Relaxed crystal structures

Rb2UF6 (Cmcm), relaxed in r2SCAN:
{"group": "Cmcm", "cell": {"a": 6.952, "b": 12.167, "c": 7.515}, "sites": [["Rb", "8f", 0, 0.1565, 0.001], ["U", "4c", 0, 0.4475, 0.25], ["F", "8f", 0, 0.3983, 0.5433], ["F", "8g", 0.1953, 0.2979, 0.25], ["F", "8g", 0.2016, 0.007, 0.25]]}

Cs2RbAgF4 (I4/mmm), relaxed in r2SCAN:
{"group": "I4/mmm", "cell": {"a": 5.687, "c": 11.445}, "sites": [["Ag", "2a", 0, 0, 0], ["Rb", "2b", 0, 0, 0.5], ["Cs", "4d", 0, 0.5, 0.25], ["F", "4c", 0, 0.5, 0], ["F", "4e", 0, 0, 0.1964]]}

RbCaScF6 (Ima2), relaxed in r2SCAN:
{"group": "Ima2", "cell": {"a": 7.912, "b": 11.235, "c": 7.947}, "sites": [["Rb", "4b", 0.25, 0.6858, 0.12], ["Ca", "4a", 0, 0, -0.0302], ["Sc", "4b", 0.25, 0.2535, 0.2121], ["F", "4b", 0.25, 0.9087, -0.049], ["F", "4b", 0.25, 0.2938, -0.04], ["F", "8c", 0.0635, 0.1383, 0.1626], ["F", "8c", 0.072, 0.1232, 0.7567]]}

RbMnScF6 (Ima2), relaxed in r2SCAN:
{"group": "Ima2", "cell": {"a": 7.643, "b": 10.783, "c": 7.809}, "sites": [["Rb", "4b", 0.25, 0.6739, 0.095], ["Mn", "4a", 0, 0, -0.0352], ["Sc", "4b", 0.25, 0.2499, 0.2117], ["F", "4b", 0.25, 0.9203, -0.052], ["F", "4b", 0.25, 0.3071, -0.0399], ["F", "8c", 0.0555, 0.1336, 0.1526], ["F", "8c", 0.0663, 0.1228, 0.7622]]}

RbCdInF6 (Ima2), relaxed in r2SCAN:
{"group": "Ima2", "cell": {"a": 7.876, "b": 11.214, "c": 8.105}, "sites": [["Rb", "4b", 0.25, 0.6881, 0.095], ["Cd", "4a", 0, 0, -0.0581], ["In", "4b", 0.25, 0.252, 0.1856], ["F", "4b", 0.25, 0.9119, -0.076], ["F", "4b", 0.25, 0.3023, -0.0661], ["F", "8c", 0.0534, 0.1367, 0.1333], ["F", "8c", 0.0648, 0.1224, 0.732]]}

RbCaAlF6 (Imma), relaxed in r2SCAN:
{"group": "Imma", "cell": {"a": 7.173, "b": 7.615, "c": 9.847}, "sites": [["Rb", "4e", 0, 0.25, 0.5983], ["Ca", "4a", 0, 0, 0], ["Al", "4c", 0.25, 0.25, 0.25], ["F", "4e", 0, 0.25, 0.2208], ["F", "4e", 0, 0.25, 0.8887], ["F", "16j", 0.2339, 0.084, 0.3783]]}

Cs2RbCaF5 (Pmm2), relaxed in r2SCAN:
{"group": "Pmm2", "cell": {"a": 4.446, "b": 10.133, "c": 4.451}, "sites": [["Cs", "2g", 0, 0.2817, 0], ["Rb", "1c", 0.5, 0, 0.4826], ["Ca", "1d", 0.5, 0.5, 0.501], ["F", "1a", 0, 0, 0.0749], ["F", "1b", 0, 0.5, 0.4976], ["F", "1d", 0.5, 0.5, 0.0009], ["F", "2h", 0.5, 0.2757, 0.5032]]}

Cs2RbHgF5 (Amm2), relaxed in r2SCAN:
{"group": "Amm2", "cell": {"a": 10.042, "b": 6.368, "c": 6.504}, "sites": [["Hg", "2b", 0.5, 0, 0], ["F", "4e", 0.5, 0.2481, 0.2518], ["F", "4c", 0.2713, 0, -0.0024], ["Cs", "4c", 0.2865, 0, 0.5017], ["Rb", "2a", 0, 0, 0.023], ["F", "2a", 0, 0, 0.4539]]}

Cs2RbHgF5 (P4mm), relaxed in r2SCAN:
{"group": "P4mm", "cell": {"a": 4.52, "c": 10.209}, "sites": [["Hg", "1a", 0, 0, 0], ["F", "2c", 0.5, 0, 0.9942], ["F", "1a", 0, 0, 0.2237], ["F", "1a", 0, 0, 0.7782], ["Cs", "1b", 0.5, 0.5, 0.2145], ["Rb", "1b", 0.5, 0.5, 0.796], ["Cs", "1a", 0, 0, 0.5059], ["F", "1b", 0.5, 0.5, 0.514]]}

Cs2RbHgF5 (I4/mcm), relaxed in r2SCAN:
{"group": "I4/mcm", "cell": {"a": 7.776, "c": 13.647}, "sites": [["Rb", "4a", 0, 0, 0.25], ["Hg", "4b", 0, 0.5, 0.25], ["Cs", "8h", 0.6693, 0.1693, 0], ["F", "4c", 0, 0, 0], ["F", "16l", 0.1582, 0.6582, 0.1548]]}
